Relaxed point defects in Na2BaTa2O7 (I4/mmm)

Each is one defect in a periodic cell, named by the atoms that it adds and removes. Nearby atoms may have rearranged, and its site needn't be the most stable one. Unless it was free, the lattice is the bulk crystal's, which may come from another functional.

Na in place of one O atom (Ba9Na19O62Ta18, charge +3), loosely relaxed in r2SCAN:
108
Lattice="11.958 0 0 0 11.958 0 5.979 5.979 10.3055" pbc="T T T"
Ba 3.994 0.001 0.003
O 2.008 2.004 0.002
O 9.974 2.004 0.026
O 5.999 2.05 0.004
Ba 3.95 3.94 0.007
Ba 11.952 3.984 0.025
O 9.903 5.979 0.02
Ba 3.95 8.018 0.006
Ba 11.953 7.974 0.025
O 5.999 9.909 0.004
O 2.008 9.953 0.001
O 9.974 9.954 0.026
Ba 0.002 11.958 0.005
Ba 8.01 11.959 0.041
Ba 8.045 3.946 0.051
Ba 8.045 8.011 0.052
O 3.992 2.011 2.026
O 11.976 1.977 2.042
O 4.018 5.978 2.049
O 11.972 5.979 2.037
O 5.991 7.943 2.049
O 3.993 9.947 2.027
O 11.977 9.978 2.041
O 2.005 11.958 2.018
O 5.994 11.958 2.04
O 10.001 11.957 2.009
O 7.99 2.006 2.109
O 2.001 3.986 2.068
O 5.991 4.016 2.051
O 9.981 3.968 2.131
O 7.954 5.979 2.067
O 2.002 7.972 2.068
O 9.98 7.989 2.13
O 7.99 9.952 2.109
Ta 2.003 1.996 2.198
Ta 5.976 2.01 2.19
Ta 2.019 5.979 2.204
Ta 5.977 9.949 2.19
Ta 2.004 9.962 2.198
Ta 9.982 1.973 2.267
Ta 5.982 5.98 2.329
Ta 9.976 5.979 2.259
Ta 9.983 9.984 2.266
Na 12.204 11.958 3.708
Na 7.833 4.061 4.04
Na 12.17 4.082 4.028
O 13.952 5.978 4.034
Na 7.833 7.896 4.04
Na 12.172 7.88 4.028
O 5.938 9.952 4.028
O 13.94 10.056 4.044
O 13.938 13.86 4.044
O 5.938 13.964 4.028
Na 4.016 3.959 4.058
O 6.002 5.98 4.133
O 9.948 5.978 4.079
Na 4.017 8.003 4.057
O 10.113 10.14 4.11
Na 3.834 11.964 4.051
Na 7.185 11.959 4.115
O 10.113 13.772 4.111
Na 9.712 11.954 5.371
Na 10.01 9.123 6.097
Na 10.01 14.788 6.1
O 3.945 3.922 6.292
O 8.036 4.023 6.28
O 11.965 4.082 6.284
Na 9.976 5.98 6.314
Na 13.969 5.978 6.288
O 8.035 7.937 6.281
O 11.967 7.877 6.284
O 3.944 8.037 6.291
Na 14.23 9.79 6.284
Na 5.948 9.976 6.293
O 4.109 11.96 6.284
O 7.703 11.957 6.264
Na 5.951 13.935 6.292
Na 14.231 14.128 6.284
Na 6.058 5.977 6.372
O 10.04 11.958 7.912
Ta 7.98 7.972 8.126
Ta 12.001 7.955 8.124
Ta 15.966 7.969 8.125
O 11.976 10.012 8.128
Ta 7.955 11.958 8.091
O 13.892 11.959 8.077
Ta 15.971 11.958 8.113
O 11.976 13.906 8.129
Ta 7.98 15.945 8.126
Ta 15.967 15.947 8.126
Ta 12.001 15.963 8.124
O 7.974 5.979 8.29
O 11.986 5.98 8.341
O 15.956 5.979 8.258
O 5.991 7.977 8.254
O 9.99 7.984 8.265
O 13.963 7.983 8.293
O 7.986 9.972 8.271
O 15.928 9.974 8.291
O 7.986 13.944 8.27
O 15.929 13.943 8.291
O 5.991 15.939 8.254
O 9.99 15.935 8.265
O 13.964 15.935 8.294
O 5.98 11.959 8.362
Ta 11.968 11.958 8.384
O 11.927 11.958 10.213
O 8.067 11.958 10.269

Na in place of one Ta atom (Ba9Na19O63Ta17, charge -4), loosely relaxed in r2SCAN:
108
Lattice="11.958 0 0 0 11.958 0 5.979 5.979 10.3055" pbc="T T T"
Ba 7.972 0 0.001
Ba 0 3.986 0
Ba 0.001 7.971 0
Ba 3.986 11.957 0.001
Ba 11.959 11.957 0.041
O 2.001 2.001 0.055
O 5.977 2.013 0.053
O 9.957 2.001 0.055
O 2.015 5.978 0.052
O 9.94 5.979 0.052
O 5.978 9.942 0.053
O 2.001 9.955 0.055
O 9.958 9.957 0.056
O 5.979 5.977 0.24
O 3.991 1.984 2.022
O 7.966 1.985 2.021
O 1.985 3.991 2.02
O 9.97 3.991 2.02
O 11.957 5.977 2.026
O 1.985 7.965 2.022
O 9.971 7.965 2.021
O 3.991 9.97 2.021
O 7.966 9.97 2.021
O 5.978 11.957 2.027
O 11.958 1.982 2.129
O 5.978 3.975 2.126
O 3.975 5.978 2.126
O 7.982 5.978 2.125
O 5.978 7.981 2.125
O 11.958 9.975 2.131
O 1.982 11.957 2.13
O 9.976 11.958 2.131
Ta 2.017 2.016 2.222
Ta 5.979 2.005 2.171
Ta 9.941 2.016 2.222
Ta 2.005 5.978 2.171
Ta 5.979 5.979 2.24
Ta 9.953 5.979 2.172
Ta 2.017 9.941 2.223
Ta 9.941 9.941 2.222
Ta 5.98 9.952 2.171
Na 11.963 11.963 3.74
Na 11.961 4.116 4.009
O 10.035 5.976 4.025
O 13.878 5.977 4.024
Na 11.96 7.845 4.007
O 5.976 10.033 4.025
Na 4.116 11.959 4.009
Na 7.848 11.959 4.007
O 5.978 13.879 4.025
Na 3.984 3.984 4.067
Na 7.981 3.98 4.068
O 5.977 5.978 4.103
Na 3.983 7.981 4.068
Na 7.979 7.98 4.068
O 9.833 9.834 4.052
O 14.081 9.835 4.053
O 9.834 14.081 4.053
O 14.078 14.079 4.054
O 11.955 11.955 5.854
O 11.96 4.231 6.223
O 11.956 7.723 6.221
Na 10.384 10.387 6.217
Na 13.521 10.39 6.221
O 4.233 11.96 6.223
O 7.723 11.955 6.221
Na 10.389 13.522 6.22
Na 13.523 13.523 6.221
O 4.123 4.123 6.283
O 7.838 4.118 6.283
Na 5.979 5.979 6.303
Na 10.067 5.973 6.255
Na 13.844 5.977 6.255
O 4.118 7.836 6.283
O 7.836 7.834 6.283
Na 5.975 10.071 6.255
Na 5.977 13.842 6.256
Ta 11.957 7.951 8.048
Ta 7.952 11.957 8.048
Ta 15.963 11.958 8.049
Ta 11.959 15.961 8.05
Ta 7.959 7.958 8.099
Ta 15.954 7.96 8.099
Na 11.957 11.955 8.082
Ta 7.96 15.954 8.1
Ta 15.957 15.957 8.099
O 9.935 7.894 8.247
O 13.979 7.894 8.247
O 11.956 9.797 8.205
O 7.894 9.935 8.247
O 16.019 9.936 8.248
O 9.798 11.955 8.205
O 14.117 11.958 8.206
O 7.895 13.978 8.247
O 16.02 13.98 8.249
O 11.96 14.116 8.207
O 9.937 16.018 8.248
O 13.981 16.021 8.248
O 7.932 5.978 8.378
O 11.957 5.977 8.449
O 15.985 5.979 8.378
O 5.978 7.931 8.378
O 5.98 15.984 8.377
O 5.979 11.956 8.45
Ba 10.035 10.033 10.184
Ba 13.878 10.03 10.184
Ba 10.035 13.88 10.184
Ba 13.879 13.884 10.185

Na in place of one Ta atom (Ba9Na19O63Ta17, charge -3, atomic moments summing to 0.8 μB), loosely relaxed in r2SCAN:
108
Lattice="11.958 0 0 0 11.958 0 5.979 5.979 10.3055" pbc="T T T"
O 2.002 2.002 0.047
O 5.981 2.028 0.048
O 2.022 5.979 0.043
O 9.907 5.981 0.036
O 5.983 9.92 0.047
O 2.002 9.954 0.048
Ba 3.981 11.955 0.001
Ba 7.981 11.955 0.005
Ba 11.96 11.959 0.022
O 9.955 2.003 0.053
O 9.959 9.957 0.059
O 5.978 5.976 0.246
O 3.991 1.991 2.035
O 7.973 1.99 2.044
O 1.989 3.989 2.034
O 9.965 3.987 2.045
O 11.952 5.978 1.998
O 1.988 7.969 2.035
O 3.991 9.962 2.035
O 5.98 11.955 2.006
O 11.961 1.981 2.095
O 5.98 3.974 2.127
O 3.973 5.979 2.125
O 7.981 5.98 2.128
O 5.981 7.981 2.126
O 9.967 7.975 2.052
O 7.977 9.966 2.051
O 11.963 9.982 2.101
O 1.985 11.958 2.094
O 9.988 11.96 2.099
Ta 2.017 2.015 2.21
Ta 5.981 2.003 2.177
Ta 9.95 2.011 2.218
Ta 2.002 5.979 2.172
Ta 9.951 5.98 2.176
Ta 2.017 9.944 2.211
Ta 5.982 9.952 2.176
Ta 9.954 9.952 2.223
Ta 5.978 5.978 2.256
Na 12.001 11.973 3.704
Na 11.958 4.15 4.001
O 10.048 5.976 4.024
O 13.858 5.976 4.021
Na 11.962 7.804 4.002
O 5.977 10.048 4.025
Na 4.149 11.954 3.995
Na 7.805 11.96 4.001
O 5.978 13.862 4.025
Na 3.98 3.98 4.055
Na 7.989 3.972 4.055
O 5.973 5.977 4.117
Na 3.977 7.988 4.054
Na 7.993 7.995 4.053
O 9.932 9.938 4.077
O 14.018 9.897 4.056
O 9.917 13.994 4.067
O 14.014 14.016 4.054
O 11.957 11.955 5.904
O 11.96 4.227 6.22
O 11.956 7.724 6.221
O 4.235 11.959 6.211
O 7.721 11.955 6.218
O 4.082 4.087 6.272
O 7.875 4.082 6.27
Na 5.982 5.982 6.309
Na 10.072 5.972 6.254
Na 13.839 5.978 6.252
O 4.079 7.869 6.27
O 7.878 7.873 6.269
Na 5.976 10.071 6.252
Na 13.631 10.231 6.3
Na 10.272 13.658 6.33
Na 13.646 13.689 6.294
Na 5.979 13.845 6.252
Na 10.266 10.245 6.352
Ta 11.957 7.939 8.047
Ta 7.94 11.957 8.042
Ta 15.954 11.959 8.029
Ta 11.959 15.965 8.046
Ta 7.96 7.961 8.088
Ta 15.952 7.961 8.089
O 14.078 11.961 8.087
O 11.965 14.099 8.143
Ta 7.961 15.952 8.09
Ta 15.954 15.955 8.091
O 11.958 9.801 8.161
O 7.903 9.937 8.249
O 15.995 9.941 8.245
Na 11.934 11.948 8.228
O 9.799 11.955 8.157
O 15.997 13.975 8.247
O 9.94 16 8.249
O 7.935 5.977 8.344
O 15.98 5.979 8.349
O 5.977 7.935 8.345
O 9.938 7.908 8.251
O 13.976 7.906 8.251
O 7.904 13.975 8.25
O 5.978 15.98 8.347
O 13.977 16.006 8.252
O 11.958 5.972 8.45
O 5.965 11.958 8.436
Ba 10.011 10.018 10.211
Ba 13.896 10.02 10.205
Ba 10.015 13.893 10.207
Ba 13.896 13.895 10.204
Ba 17.932 9.959 10.302
Ba 17.932 13.957 10.304

Ba in place of one O atom (Ba10Na18O62Ta18, charge +2), loosely relaxed in r2SCAN:
108
Lattice="11.958 0 0 0 11.958 0 5.979 5.979 10.3055" pbc="T T T"
O 5.988 1.991 0.008
Ba 3.974 4.059 0.003
O 5.952 6.038 0.038
O 7.97 1.878 2.049
O 3.983 2.118 1.993
O 1.873 4.028 1.994
O 6.034 4.019 2.028
O 9.979 4.057 1.983
O 11.931 6.07 1.986
O 2.013 8.008 2.009
O 9.921 8.039 1.986
O 3.967 10.001 1.988
O 7.949 10.038 2.017
O 11.957 9.991 1.982
O 1.944 12.027 1.985
O 5.903 11.996 2.006
O 10.005 12.019 2.005
Ta 2.059 2.042 2.111
Ta 9.926 2.14 2.114
O 3.966 5.967 2.111
O 7.974 6.025 2.055
O 5.952 8.013 2.085
Ta 2.008 9.978 2.117
Ta 5.965 10.03 2.144
Ta 9.929 10.052 2.11
Ta 6.008 2.04 2.153
Ta 1.965 6.008 2.207
Ta 5.973 6.041 2.229
Ta 9.973 6.09 2.194
Na 12.094 3.746 3.94
O 13.734 14.017 3.941
O 10.239 14.111 3.938
Na 4.342 4.003 4.007
Na 7.858 4.238 3.985
O 9.998 6.056 4.05
Na 8.029 8.241 3.984
Na 4.029 8.323 3.998
Na 11.948 8.465 3.968
O 9.983 9.98 3.972
O 13.92 9.989 3.974
O 5.937 10.077 4.004
Na 7.781 11.966 3.979
Ba 11.936 12.023 4.015
O 5.926 13.943 4.008
O 6.01 5.897 4.063
O 13.759 5.995 4.05
Na 4.304 11.98 4.064
Na 11.901 6.08 5.379
Na 14.704 6.005 6.057
Na 9.889 14.433 6.145
O 3.957 4.004 6.235
O 8.013 4.037 6.242
O 11.883 3.978 6.204
Na 9.251 6.066 6.162
O 4.045 7.958 6.224
O 11.907 8.183 6.235
O 8.01 11.939 6.221
O 3.808 12.077 6.242
Na 14.292 14.103 6.151
Na 5.999 6.311 6.261
O 7.913 8.008 6.25
Na 6.129 10.014 6.265
Na 9.988 10.039 6.281
Na 13.964 10.107 6.27
Na 6.076 14.133 6.254
O 11.988 11.652 6.399
Ta 11.961 15.993 8.043
Ta 7.967 8.059 8.102
Ta 11.952 8.056 8.075
Ta 15.937 8.058 8.062
Ta 7.984 12.028 8.05
Ta 15.928 12.033 8.073
Ta 7.965 16.001 8.099
Ta 15.947 15.997 8.084
O 7.961 6.033 8.232
O 11.944 6.031 8.162
O 15.929 6.033 8.229
O 13.95 8.037 8.228
O 15.933 10.022 8.193
O 5.965 12.008 8.176
Ta 11.954 12.006 8.196
O 7.947 14 8.215
O 11.938 13.982 8.22
O 5.971 15.975 8.232
O 13.936 15.978 8.229
O 5.967 8.023 8.263
O 9.946 8.026 8.26
O 7.951 10.017 8.25
O 9.952 11.991 8.293
O 13.938 11.999 8.345
O 15.932 14.013 8.259
O 9.958 15.969 8.261
O 11.939 9.981 8.437
Ba 9.986 6.023 10.247
Ba 13.931 6.036 10.243
Ba 5.974 10.066 10.248
Ba 5.959 6.048 10.261
O 7.941 8.021 10.29
O 15.946 8.062 10.293
Ba 13.947 10.043 10.293
O 7.954 12.011 10.296
O 15.943 12.017 10.28
Ba 5.973 13.98 10.274
Ba 9.953 13.981 10.285
Ba 13.938 14.001 10.287
O 7.965 15.989 10.263
O 11.953 15.984 10.283
O 15.922 16.005 10.271

Ba in place of one O atom (Ba10Na18O62Ta18, charge +4), loosely relaxed in r2SCAN:
108
Lattice="11.958 0 0 0 11.958 0 5.979 5.979 10.3055" pbc="T T T"
O 2.179 5.979 0
Ba 3.724 8.247 0
O 5.959 9.826 0.001
O 3.974 1.985 2.036
O 7.96 1.999 2.014
O 1.987 3.985 2.019
O 9.956 3.986 2.024
O 11.967 5.978 1.977
O 1.986 7.973 2.024
O 9.957 7.971 2.029
O 3.973 9.97 2.038
O 7.96 9.956 2.013
O 5.97 11.955 1.995
O 11.947 1.976 2.106
O 5.975 4.098 2.102
O 7.87 5.975 2.093
O 5.976 7.854 2.121
O 11.947 9.981 2.112
O 1.964 11.958 2.137
O 9.968 11.958 2.081
Ta 5.971 1.997 2.199
Ta 9.958 1.989 2.23
Ta 2.014 5.979 2.203
O 4.107 5.976 2.154
Ta 9.98 5.978 2.199
Ta 5.971 9.959 2.201
Ta 9.958 9.97 2.233
Ta 1.972 1.984 2.263
Ta 1.97 9.975 2.269
Ta 6.019 5.972 2.821
Na 11.899 11.966 3.642
Na 3.797 3.813 4.05
Na 8.155 3.788 4.04
O 9.992 5.973 4.016
O 13.944 5.975 4.018
Na 3.802 8.152 4.045
Na 8.14 8.187 4.039
O 9.861 9.908 4.048
O 5.977 9.957 4.018
O 5.973 13.959 4.016
O 9.866 14.009 4.046
Na 11.965 3.98 4.058
Na 11.964 7.98 4.057
O 14.022 9.854 4.074
Na 4.001 11.967 4.052
Na 7.996 11.964 4.055
O 14.02 14.063 4.069
O 6.093 5.951 4.568
O 12.033 11.947 5.731
O 8.052 3.871 6.23
Na 9.965 5.979 6.246
Na 13.968 5.976 6.247
O 8.043 8.085 6.232
Na 9.77 9.796 6.25
Na 5.984 9.971 6.246
Na 5.982 13.948 6.245
Na 9.782 14.124 6.25
O 3.88 3.931 6.253
O 11.949 3.974 6.285
O 3.89 8.023 6.25
O 11.95 7.972 6.284
Na 14.14 9.768 6.264
O 4.028 11.961 6.283
O 7.972 11.955 6.286
Na 14.133 14.149 6.262
Na 5.909 5.982 6.654
Ta 11.992 11.952 7.479
Ta 7.95 7.963 8.038
Ta 7.95 15.953 8.034
Ta 11.948 7.972 8.101
Ta 15.937 7.966 8.067
Ta 7.995 11.958 8.102
Ta 15.961 11.958 8.101
Ta 11.948 15.935 8.101
Ta 15.936 15.949 8.068
O 7.942 5.978 8.163
O 15.945 5.978 8.221
O 5.968 7.955 8.193
O 11.954 10.078 8.193
O 10.086 11.956 8.158
O 13.85 11.957 8.189
O 11.953 13.832 8.19
O 5.968 15.96 8.189
O 11.952 5.976 8.309
O 9.952 7.964 8.268
O 13.939 7.98 8.282
O 7.967 9.964 8.282
O 15.935 9.965 8.269
O 5.991 11.957 8.325
O 7.966 13.952 8.281
O 15.936 13.95 8.272
O 9.952 15.95 8.271
O 13.937 15.934 8.288
Ba 9.936 5.981 10.302
Ba 13.95 5.979 10.303
Ba 17.929 5.979 10.302
O 7.929 7.925 10.303
O 15.957 7.96 10.301
O 11.941 8.097 10.304
Ba 9.717 9.692 10.303
Ba 14.146 9.78 10.301
Ba 17.933 9.948 10.303
Ba 11.834 11.968 10.304
O 15.838 11.958 10.3
Ba 17.934 13.968 10.304
Ba 14.154 14.136 10.304
O 7.925 15.993 10.304
O 15.959 15.955 10.303

Ba in place of one O atom (Ba10Na18O62Ta18, charge +3, atomic moments summing to 0.4 μB), loosely relaxed in r2SCAN:
108
Lattice="11.958 0 0 0 11.958 0 5.979 5.979 10.3055" pbc="T T T"
O 1.928 2.049 0.017
O 5.987 1.991 0.043
O 10.003 2.06 0.03
O 5.949 6.035 0.046
O 3.98 2.082 2.029
O 1.853 4.022 1.987
O 6.01 4.014 2.045
O 9.988 4.04 1.98
O 11.93 6.07 1.978
O 2.012 8.014 2.012
O 9.914 8.032 1.997
O 3.978 10.022 1.996
O 11.955 9.986 1.986
O 7.959 10.051 2.021
O 1.925 12.032 1.97
O 5.935 12.007 2.02
O 10.034 12.031 1.996
O 7.977 1.962 2.106
Ta 2.094 2.062 2.087
Ta 9.88 2.099 2.094
O 3.958 5.957 2.107
O 7.965 6.005 2.061
O 5.954 8.019 2.079
Ta 2.017 9.989 2.106
Ta 5.973 10.031 2.141
Ta 9.938 10.023 2.102
Ta 5.99 2.046 2.162
Ta 1.961 6.025 2.201
Ta 5.968 6.051 2.224
Ta 9.97 6.065 2.187
Na 12.086 3.77 3.934
O 13.694 14.036 3.908
O 10.318 14.092 3.896
Na 4.359 4.036 4.023
Na 7.829 4.263 3.991
O 10 6.044 4.039
O 13.753 5.997 4.041
Na 4.032 8.349 4.007
Na 8.032 8.255 3.989
Na 11.961 8.476 3.976
O 9.985 9.986 3.965
O 13.927 9.991 3.963
O 5.948 10.071 3.999
Na 7.772 11.93 4.004
Ba 11.963 12.018 4.033
O 5.907 13.95 4.011
O 5.998 5.909 4.057
Na 4.321 11.958 4.079
Na 11.9 6.085 5.375
Na 14.705 6.007 6.048
Na 9.243 6.066 6.146
Na 14.289 14.108 6.127
Na 9.904 14.431 6.116
O 3.949 4.006 6.233
O 8.023 4.033 6.236
O 11.883 3.984 6.199
O 4.033 7.96 6.223
O 7.915 8.011 6.249
O 11.911 8.178 6.247
O 7.996 11.939 6.225
O 3.803 12.069 6.243
Na 5.993 6.315 6.255
Na 6.134 10.024 6.269
Na 9.992 10.046 6.282
Na 13.965 10.109 6.275
Na 6.078 14.121 6.257
O 11.985 11.634 6.415
Ta 11.961 15.989 8.032
Ta 7.965 8.059 8.093
Ta 11.952 8.053 8.08
Ta 15.937 8.054 8.053
Ta 7.981 12.027 8.052
Ta 15.925 12.029 8.07
Ta 7.967 15.995 8.09
Ta 15.946 15.992 8.079
O 7.969 6.034 8.224
O 11.944 6.03 8.175
O 15.924 6.033 8.222
O 15.928 10.015 8.207
O 5.96 12.003 8.182
Ta 11.953 12.004 8.2
O 7.942 14.001 8.212
O 11.939 13.98 8.222
O 5.973 15.981 8.225
O 13.937 15.977 8.229
O 5.966 8.018 8.255
O 9.943 8.028 8.283
O 13.952 8.035 8.259
O 7.95 10.013 8.251
O 9.949 11.988 8.295
O 13.936 11.994 8.346
O 15.93 14.011 8.25
O 9.958 15.966 8.256
O 11.937 9.977 8.446
Ba 5.969 6.013 10.225
Ba 9.987 6.011 10.233
Ba 13.928 6.022 10.228
Ba 5.965 10.089 10.236
Ba 9.951 10.048 10.298
Ba 13.945 10.047 10.292
O 7.96 12.016 10.299
O 15.932 12.019 10.286
Ba 5.972 13.974 10.262
Ba 9.952 13.986 10.276
Ba 13.94 13.997 10.279
O 7.97 15.987 10.268
O 11.956 15.991 10.294
O 15.923 16.002 10.278

Ba in place of one Na atom (Ba10Na17O63Ta18, charge +1), loosely relaxed in r2SCAN:
108
Lattice="11.958 0 0 0 11.958 0 5.979 5.979 10.3055" pbc="T T T"
O 5.981 1.979 0.009
Ba 3.986 3.984 0.009
Ba 7.975 3.984 0.009
O 1.982 5.978 0.012
O 9.98 5.978 0.012
Ba 3.985 7.973 0.01
Ba 7.975 7.975 0.011
O 5.979 9.981 0.012
O 5.98 5.978 0.069
O 3.991 1.995 2.025
O 7.969 1.994 2.029
O 11.959 1.992 1.998
O 1.998 3.988 2.032
O 9.962 3.987 2.028
O 11.959 5.976 2.034
O 1.999 7.967 2.029
O 9.963 7.967 2.03
O 3.99 9.957 2.029
O 7.969 9.958 2.028
O 11.958 9.961 1.996
O 1.996 11.956 1.994
O 5.98 11.958 2.037
O 9.964 11.954 1.997
Ta 2.016 2.013 2.147
Ta 9.945 2.018 2.147
O 5.981 3.984 2.075
O 3.986 5.977 2.08
O 7.975 5.978 2.076
O 5.981 7.972 2.077
Ta 2.015 9.942 2.145
Ta 9.942 9.946 2.149
Ta 5.98 1.99 2.202
Ta 1.989 5.978 2.204
Ta 5.98 5.98 2.241
Ta 9.969 5.982 2.201
Ta 5.979 9.97 2.203
Na 4.023 4.021 4.018
Na 7.938 4.014 4.019
Na 11.949 4.085 4.027
O 10.015 5.975 4.04
O 13.902 5.98 4.041
Na 7.937 7.94 4.02
Na 11.952 7.888 4.026
Na 4.008 7.958 4.016
O 5.98 10.008 4.04
O 9.984 9.98 4
O 13.933 9.983 3.997
Na 4.056 11.972 4.025
Na 7.881 11.966 4.027
Ba 11.958 11.955 4.024
O 5.976 13.907 4.04
O 9.983 13.93 3.998
O 13.942 13.921 3.998
O 5.988 5.974 4.078
O 8.011 3.948 6.252
O 11.962 3.891 6.266
O 3.947 3.95 6.252
Na 5.978 5.979 6.304
Na 9.948 5.982 6.282
Na 13.96 5.979 6.283
O 3.949 8.009 6.252
O 8.017 8.007 6.253
O 11.957 8.061 6.264
Na 9.842 9.837 6.263
Na 14.081 9.842 6.259
Na 5.975 9.965 6.282
O 3.908 11.95 6.266
O 8.051 11.957 6.265
Na 5.977 13.95 6.282
Na 9.858 14.07 6.258
Na 14.057 14.085 6.257
O 11.962 11.978 6.423
Ta 7.977 7.975 8.087
Ta 11.959 7.987 8.095
Ta 15.942 7.975 8.086
Ta 7.987 11.958 8.096
Ta 15.931 11.958 8.097
Ta 7.976 15.939 8.085
Ta 11.959 15.93 8.097
Ta 15.942 15.94 8.087
O 7.971 5.978 8.237
O 11.959 5.979 8.216
O 15.949 5.979 8.237
O 5.981 7.968 8.236
O 5.98 11.957 8.225
Ta 11.96 11.96 8.243
O 5.981 15.947 8.236
O 9.966 7.973 8.263
O 13.953 7.972 8.26
O 7.974 9.964 8.261
O 15.945 9.963 8.265
O 7.973 13.951 8.263
O 15.945 13.951 8.26
O 9.966 15.944 8.261
O 13.953 15.944 8.263
O 11.959 9.964 8.35
O 9.963 11.958 8.352
O 13.956 11.957 8.355
O 11.959 13.956 8.363
Ba 5.98 5.978 10.275
Ba 9.983 5.979 10.283
Ba 13.935 5.979 10.283
O 7.978 7.978 10.294
O 15.94 7.976 10.296
Ba 5.98 9.982 10.284
Ba 5.979 13.934 10.284
O 7.979 15.937 10.295
O 15.94 15.937 10.291

Ta in place of one O atom (Ba9Na18O62Ta19, charge +3), loosely relaxed in r2SCAN:
108
Lattice="11.958 0 0 0 11.958 0 5.979 5.979 10.3055" pbc="T T T"
O 1.765 1.779 0.022
Ba 11.906 3.928 0.001
Ta 5.281 5.316 0.005
O 1.943 5.795 0.001
O 9.968 5.978 0
Ba 0.019 7.952 0.001
Ba 8 8.002 -0.001
Ba 4.015 8.252 0.002
O 2.021 9.973 0.006
Ba 11.94 11.928 0
O 5.96 4.151 1.537
O 4.096 5.97 1.54
O 7.926 2.104 1.925
O 12.054 5.984 2.019
O 2.099 7.935 1.962
O 9.949 7.962 2.018
O 7.972 9.967 1.974
O 9.926 11.955 2.022
O 3.903 1.946 2.122
Ta 5.945 2.093 2.103
O 1.936 3.892 2.141
O 10.024 4.004 2.134
Ta 2.071 5.947 2.104
O 11.96 9.924 2.051
O 4.016 10.032 2.141
O 1.955 11.897 2.148
O 5.99 12.076 2.069
O 11.897 1.938 2.196
Ta 9.923 1.981 2.241
Ta 1.987 9.92 2.246
Ta 9.972 9.971 2.157
Ta 10.098 6.007 2.3
O 6.012 8.057 2.274
Ta 6.011 10.114 2.276
Ta 1.898 1.893 2.417
O 8.05 5.971 2.397
Ta 6.161 6.172 2.442
O 5.957 2.479 3.888
O 2.329 5.935 3.916
Na 7.999 3.693 4.038
Na 12.017 4.16 4.007
Na 8.129 8.336 3.972
O 9.903 9.93 3.997
Na 3.941 11.929 4.022
O 9.702 13.88 4.046
Na 3.974 3.986 4.052
O 5.452 5.702 4.056
O 10.32 6.095 4.101
Na 3.771 7.858 4.051
O 13.908 9.814 4.066
O 6.183 10.199 4.083
Na 11.904 11.828 4.087
Na 11.804 8.18 4.183
Na 8.21 11.825 4.155
O 13.883 13.786 4.221
O 7.867 7.793 6.071
Na 5.813 14.164 6.114
O 7.926 3.84 6.238
O 12.153 4.179 6.222
Na 14.203 5.835 6.158
Na 5.909 5.873 6.208
Na 9.968 9.99 6.249
O 11.421 11.729 6.24
O 4.351 12.071 6.201
Na 9.789 13.815 6.248
O 3.927 3.946 6.307
Na 9.938 5.932 6.284
O 3.758 7.902 6.255
Na 13.994 9.669 6.268
Na 6.023 10.122 6.291
Na 14.084 14.331 6.325
O 11.936 8.475 6.407
O 8.324 11.915 6.395
Ta 7.877 7.869 7.871
O 14.036 11.941 7.895
Ta 12.149 12.138 7.864
Ta 16.083 11.986 8
Ta 11.99 16.082 8.034
O 5.925 7.911 8.129
Ta 15.91 7.958 8.066
O 12 14.025 8.061
Ta 7.966 15.897 8.054
Ta 15.953 15.947 8.148
O 7.935 5.918 8.166
O 11.967 6.092 8.211
O 9.878 7.919 8.163
Ta 11.927 8.069 8.189
O 7.91 9.866 8.156
O 16.01 9.982 8.168
Ta 8.051 11.926 8.203
O 9.993 16.007 8.164
O 15.908 5.974 8.275
O 6.078 11.965 8.288
O 8.079 13.914 8.347
O 15.927 13.938 8.286
O 5.983 15.898 8.257
O 13.953 15.95 8.325
O 13.909 8.078 8.362
O 11.941 10.136 8.747
O 10.074 11.942 8.781
Ba 13.939 6.014 10.301
O 11.78 7.962 10.293
O 15.962 7.992 10.301
Ba 9.387 9.395 10.295
Ba 14.22 9.993 10.3
O 15.954 15.922 10.304
O 11.946 16.003 10.3
Ba 9.897 17.901 10.303
